Relaxed structures: AlAs0.875P0.125/Ge on ZnSe0.9375Te0.0625(110)

Each layer is strained to the substrate's lattice, and an alloy is one quasirandom cell.

A superlattice of the two layers (Al32As28Ge64P4), relaxed in r2SCAN:
128
Lattice="8.0257 0 0 0 11.35 0 0 0 31.8508" pbc="T T T"
As 2.005 4.206 1.03
As 6.02 4.208 1.014
Al 4.015 5.638 0.999
Al 8.023 5.642 1.006
As 2.006 9.879 1.014
As 6.02 9.88 1.031
Al 4.014 11.307 1.001
Al 8.025 11.306 0.989
As 4.021 1.323 3.038
As 8.017 1.323 3.018
Al 2.008 2.726 2.999
Al 6.018 2.74 2.986
As 4.023 7.03 3.019
As 8.015 7.03 3.034
Al 2.009 8.425 2.999
Al 6.015 8.466 3.052
As 2.014 4.167 4.978
As 6.012 4.167 4.976
Al 0 5.577 5
Al 4.013 5.589 4.988
As 2.015 9.874 4.977
P 6.01 9.871 4.989
Al 7.982 11.229 4.993
Al 4.055 11.266 5.044
Al 2.05 2.708 6.949
Al 6.019 8.466 6.918
P 4.02 1.333 6.968
As 8.02 1.337 6.96
Al 5.976 2.716 6.955
As 4.021 7.032 6.961
As 8.017 7.031 6.964
Al 2.006 8.431 6.951
As 2.013 4.171 8.926
As 6.013 4.171 8.926
Al 4.019 5.6 8.949
Al 8.02 5.591 8.943
As 2.015 9.87 8.928
As 6.011 9.869 8.929
Al 4.016 11.302 8.91
Al 8.024 11.267 8.947
As 4.019 1.331 10.942
As 8.019 1.333 10.944
Al 2.009 2.742 10.92
Al 6.016 2.751 10.915
As 4.021 7.032 10.94
As 8.017 7.031 10.94
Al 2.012 8.438 10.916
Al 6.013 8.473 10.952
As 2.013 4.163 12.9
As 6.013 4.163 12.902
Al 0 5.568 12.916
Al 4.013 5.578 12.911
As 2.014 9.867 12.896
P 6.01 9.865 12.885
Al 7.982 11.218 12.915
Al 4.055 11.256 12.952
Al 6.02 8.504 14.844
P 4.021 1.338 14.875
As 8.018 1.356 14.874
Al 2.059 2.729 14.892
Al 5.968 2.742 14.905
As 4.021 7.053 14.873
As 8.017 7.05 14.87
Al 2.006 8.463 14.898
Ge 2.017 4.264 16.831
Ge 6.009 4.265 16.846
Ge 2.011 9.967 16.845
Ge 6.015 9.968 16.827
Ge -0.001 0.018 16.94
Ge 4.014 0.047 16.89
Ge 4.016 5.692 16.934
Ge 8.023 5.672 16.917
Ge 0.001 1.522 18.876
Ge 4.012 1.525 18.857
Ge 2.006 2.941 18.887
Ge 6.019 2.936 18.893
Ge 0.001 7.188 18.855
Ge 4.012 7.192 18.872
Ge 2.009 8.612 18.88
Ge 6.016 8.609 18.865
Ge 4.012 0.08 20.848
Ge 0 0.084 20.864
Ge 2.006 4.348 20.885
Ge 6.02 4.347 20.887
Ge 0 5.765 20.86
Ge 4.013 5.762 20.866
Ge 2.005 10.016 20.882
Ge 6.021 10.015 20.871
Ge 4.013 1.504 22.85
Ge 0 1.506 22.861
Ge 2.006 2.922 22.875
Ge 6.019 2.922 22.877
Ge 0 7.184 22.86
Ge 4.013 7.183 22.863
Ge 2.007 8.598 22.878
Ge 6.019 8.599 22.873
Ge 0 0.085 24.857
Ge 4.013 0.087 24.852
Ge 2.007 4.344 24.872
Ge 6.019 4.344 24.872
Ge 0 5.76 24.856
Ge 4.013 5.76 24.858
Ge 2.007 10.021 24.872
Ge 6.019 10.021 24.871
Ge 0 1.508 26.849
Ge 4.013 1.508 26.848
Ge 0 7.185 26.849
Ge 4.013 7.184 26.85
Ge 2.006 2.923 26.87
Ge 6.019 2.923 26.869
Ge 2.007 8.599 26.868
Ge 6.019 8.6 26.872
Ge 0 0.102 28.847
Ge 0 5.776 28.847
Ge 4.013 5.776 28.846
Ge 4.012 0.102 28.85
Ge 2.006 4.362 28.86
Ge 6.019 4.361 28.858
Ge 2.006 10.036 28.859
Ge 6.02 10.035 28.868
Ge 2.006 2.866 30.804
Ge 6.02 2.861 30.797
Ge 2.006 8.534 30.797
Ge 6.019 8.531 30.81
Ge 0.001 1.451 30.884
Ge 4.012 1.452 30.89
Ge 0.002 7.122 30.888
Ge 4.011 7.122 30.885
